Relaxed structures: F-43m DyNiSb(100) on I4/mmm Sr2TiO4(001)

4 cells of DyNiSb(100) on 5 of Sr2TiO4(001), with [01-1] along [2-10]; the film is strained by −2.5% and −2.5% in the plane and +1.4% along its normal. The learned potential PET-MAD placed the film on the substrate, for up to three pairs of terminations. DFT then relaxed up to 6 Å on each side of the interface, with the rest of the substrate held and the rest of the film rigid, and the same atoms of each slab alone.

The interface (28 Dy, 28 Ni, 60 O, 28 Sb, 30 Sr and 15 Ti atoms), relaxed in r2SCAN+rVV10:
189
Lattice="3.8813 7.7626 0 -7.7626 3.8813 0 0 0 53.76" pbc="T T F"
O -3.888 3.88 6.682
O -0.007 3.88 6.682
O -3.888 7.762 6.682
O -0.007 7.762 6.682
O 3.874 7.762 6.682
Sr -1.936 1.946 6.848
Sr -5.817 5.828 6.848
Sr -1.936 5.828 6.848
Sr 1.946 5.828 6.848
Sr -1.936 9.709 6.848
Ti 0.002 0.004 8.622
O -3.884 1.941 8.634
O -0.003 1.942 8.634
O -5.825 3.882 8.636
Ti -3.879 3.885 8.622
O -1.944 3.882 8.636
Ti 0.002 3.885 8.622
O 1.937 3.883 8.636
O -3.884 5.823 8.634
O -0.003 5.823 8.634
Ti -3.879 7.767 8.622
O -1.944 7.764 8.636
Ti 0.002 7.767 8.622
O 1.937 7.764 8.636
O -3.884 9.704 8.634
Sr -1.939 1.944 10.48
Sr -5.82 5.825 10.48
Sr -1.939 5.825 10.48
Sr 1.942 5.825 10.48
Sr -1.939 9.706 10.48
O -3.886 3.882 10.635
O -0.005 3.882 10.635
O -3.886 7.764 10.635
O -0.005 7.763 10.635
O 3.876 7.763 10.635
O -1.941 1.941 12.948
O -5.822 5.822 12.948
O -1.941 5.822 12.948
O 1.941 5.822 12.948
O -1.941 9.703 12.948
Sr 0 0 13.107
Sr -3.881 3.881 13.107
Sr 0 3.881 13.107
Sr -3.881 7.763 13.107
Sr 0 7.763 13.107
O -3.881 1.941 14.938
Ti -1.941 1.941 14.938
O 0 1.941 14.938
O -5.822 3.881 14.938
O -1.941 3.881 14.938
O 1.941 3.881 14.938
Ti -5.822 5.822 14.938
O -3.881 5.822 14.938
Ti -1.941 5.822 14.938
O 0 5.822 14.938
Ti 1.941 5.822 14.938
O -1.941 7.763 14.938
O 1.941 7.763 14.938
O -3.881 9.703 14.938
Ti -1.941 9.703 14.938
Sr 0 0 16.769
Sr -3.881 3.881 16.769
Sr 0 3.881 16.769
Sr -3.881 7.763 16.769
Sr 0 7.763 16.769
O -1.941 1.941 16.927
O -5.822 5.822 16.927
O -1.941 5.822 16.927
O 1.941 5.822 16.927
O -1.941 9.703 16.927
O 0.002 3.922 19.198
O 3.806 7.734 19.229
O 0.003 7.823 19.224
O -3.853 3.834 19.255
O -3.813 7.761 19.253
Sr -1.892 2.011 19.38
Sr 2.003 5.741 19.402
Sr -2.008 5.785 19.412
Sr -5.793 5.866 19.415
Sr -1.984 9.726 19.401
Ti 0.009 7.754 21.032
O -0.005 1.947 21.146
O -5.807 3.878 21.149
Ti -7.746 3.884 21.192
O -1.957 3.874 21.21
Ti -0.005 3.897 21.24
O 0.005 5.858 21.223
O -5.805 7.772 21.228
O -3.857 9.71 21.221
Ti -3.897 3.895 21.261
O -3.885 5.831 21.28
Ti -3.863 7.79 21.346
O -1.879 7.754 21.369
O 1.9 7.753 21.375
O 0.002 9.639 21.388
Sr -1.885 1.986 23.021
O -0.044 3.84 23.093
O -7.58 3.952 23.099
Sr -5.84 5.954 23.133
O -3.889 3.875 23.216
Sr -1.946 5.794 23.188
Sr 1.848 5.78 23.183
O -3.912 7.865 23.235
Sr -1.93 9.731 23.18
O -0.029 7.108 24.072
Ni -0.087 0.291 24.836
Ni -3.883 3.803 25.084
Dy -0.08 6.866 26.165
Dy -1.847 2.827 26.646
Sb 1.015 3.898 26.584
Sb -2.935 5.729 26.599
Dy -3.842 8.634 26.564
Dy -5.951 4.812 26.687
Sb -0.979 9.722 26.66
Sb 2.801 7.563 26.912
Ni -0.975 4.81 28.186
Ni -4.835 6.775 28.239
Ni 0.95 8.731 28.245
Ni -2.914 10.605 28.316
Sb -1.934 2.884 29.811
Dy 0.97 3.864 29.802
Sb -5.818 4.824 29.844
Dy -2.894 5.783 29.807
Sb -0.008 6.764 29.755
Sb -3.871 8.686 29.817
Dy -0.961 9.668 29.849
Dy 2.9 7.735 29.911
Ni 0.004 1.909 31.413
Ni -3.877 3.85 31.413
Ni 1.945 5.79 31.413
Ni -1.936 7.731 31.413
Dy -1.936 2.879 33.009
Sb 0.975 3.85 33.009
Dy -5.817 4.82 33.009
Sb -2.906 5.79 33.009
Dy 0.004 6.761 33.009
Sb 2.915 7.731 33.009
Dy -3.877 8.701 33.009
Sb -0.966 9.672 33.009
Ni -0.966 4.82 34.604
Ni -4.847 6.761 34.604
Ni 0.975 8.701 34.604
Ni -2.906 10.642 34.604
Sb -1.936 2.879 36.199
Dy 0.975 3.85 36.199
Sb -5.817 4.82 36.199
Dy -2.906 5.79 36.199
Sb 0.004 6.761 36.199
Dy 2.915 7.731 36.199
Sb -3.877 8.701 36.199
Dy -0.966 9.672 36.199
Ni 0.004 1.909 37.795
Ni -3.877 3.85 37.795
Ni 1.945 5.79 37.795
Ni -1.936 7.731 37.795
Dy -1.936 2.879 39.39
Sb 0.975 3.85 39.39
Dy -5.817 4.82 39.39
Sb -2.906 5.79 39.39
Dy 0.004 6.761 39.39
Sb 2.915 7.731 39.39
Dy -3.877 8.701 39.39
Sb -0.966 9.672 39.39
Ni -0.966 4.82 40.986
Ni -4.847 6.761 40.986
Ni 0.975 8.701 40.986
Ni -2.906 10.642 40.986
Sb -1.936 2.874 42.576
Dy 0.973 3.855 42.571
Sb -5.812 4.828 42.575
Dy -2.9 5.79 42.572
Sb 0.01 6.769 42.575
Dy 2.922 7.73 42.572
Sb -3.877 8.696 42.576
Dy -0.967 9.677 42.571
Ni 0.008 1.912 44.157
Ni -3.873 3.851 44.158
Ni 1.948 5.792 44.158
Ni -1.933 7.734 44.157
Dy -1.966 2.813 45.766
Sb 0.967 3.861 45.779
Dy -5.776 4.896 45.762
Sb -2.889 5.789 45.778
Dy 0.046 6.836 45.762
Sb 2.933 7.73 45.778
Dy -3.907 8.635 45.766
Sb -0.974 9.682 45.779
Ni -0.965 4.822 47.039
Ni -2.906 10.644 47.039

The strained slab of F-43m DyNiSb(100) alone (28 Dy, 28 Ni and 28 Sb atoms), relaxed in r2SCAN+rVV10:
84
Lattice="3.8813 7.7626 0 -7.7626 3.8813 0 0 0 35.84" pbc="T T F"
Ni -3.85 3.863 7.146
Ni 1.972 5.804 7.146
Sb 1.002 3.867 8.35
Sb -2.882 5.802 8.35
Sb 2.94 7.743 8.35
Sb -0.939 9.689 8.35
Dy -1.839 2.858 8.378
Dy -5.863 4.87 8.378
Dy -0.041 6.811 8.378
Dy -3.78 8.68 8.378
Ni -0.939 4.835 9.985
Ni -4.821 6.775 9.985
Ni 1.001 8.715 9.985
Ni -2.88 10.656 9.985
Sb -1.9 2.889 11.544
Sb -5.8 4.839 11.544
Sb 0.022 6.78 11.544
Sb -3.84 8.711 11.544
Dy 1.007 3.874 11.55
Dy -2.884 5.795 11.55
Dy 2.937 7.736 11.55
Dy -0.934 9.696 11.55
Ni 0.033 1.923 13.135
Ni -3.849 3.864 13.135
Ni 1.973 5.804 13.135
Ni -1.908 7.745 13.135
Dy -1.908 2.893 14.731
Sb 1.003 3.864 14.731
Dy -5.789 4.834 14.731
Sb -2.878 5.804 14.731
Dy 0.033 6.775 14.731
Sb 2.944 7.745 14.731
Dy -3.849 8.715 14.731
Sb -0.938 9.686 14.731
Ni -0.938 4.834 16.326
Ni -4.819 6.775 16.326
Ni 1.003 8.715 16.326
Ni -2.878 10.656 16.326
Sb -1.908 2.893 17.922
Dy 1.003 3.864 17.922
Sb -5.789 4.834 17.922
Dy -2.878 5.804 17.922
Sb 0.033 6.775 17.922
Dy 2.944 7.745 17.922
Sb -3.849 8.715 17.922
Dy -0.938 9.686 17.922
Ni 0.033 1.923 19.517
Ni -3.849 3.864 19.517
Ni 1.973 5.804 19.517
Ni -1.908 7.745 19.517
Dy -1.908 2.893 21.112
Sb 1.003 3.864 21.112
Dy -5.789 4.834 21.112
Sb -2.878 5.804 21.112
Dy 0.033 6.775 21.112
Sb 2.944 7.745 21.112
Dy -3.849 8.715 21.112
Sb -0.938 9.686 21.112
Ni -0.938 4.834 22.708
Ni -4.819 6.775 22.708
Ni 1.003 8.715 22.708
Ni -2.878 10.656 22.708
Sb -1.908 2.889 24.298
Dy 1.002 3.869 24.294
Sb -5.784 4.842 24.297
Dy -2.872 5.804 24.294
Sb 0.038 6.783 24.297
Dy 2.95 7.744 24.294
Sb -3.848 8.711 24.298
Dy -0.939 9.691 24.294
Ni 0.036 1.926 25.879
Ni -3.845 3.866 25.88
Ni 1.977 5.806 25.88
Ni -1.905 7.748 25.879
Dy -1.938 2.827 27.488
Sb 0.995 3.875 27.501
Dy -5.748 4.91 27.484
Sb -2.861 5.804 27.5
Dy 0.074 6.851 27.484
Sb 2.961 7.744 27.5
Dy -3.879 8.649 27.488
Sb -0.946 9.697 27.501
Ni -0.937 4.837 28.761
Ni -2.878 10.659 28.761
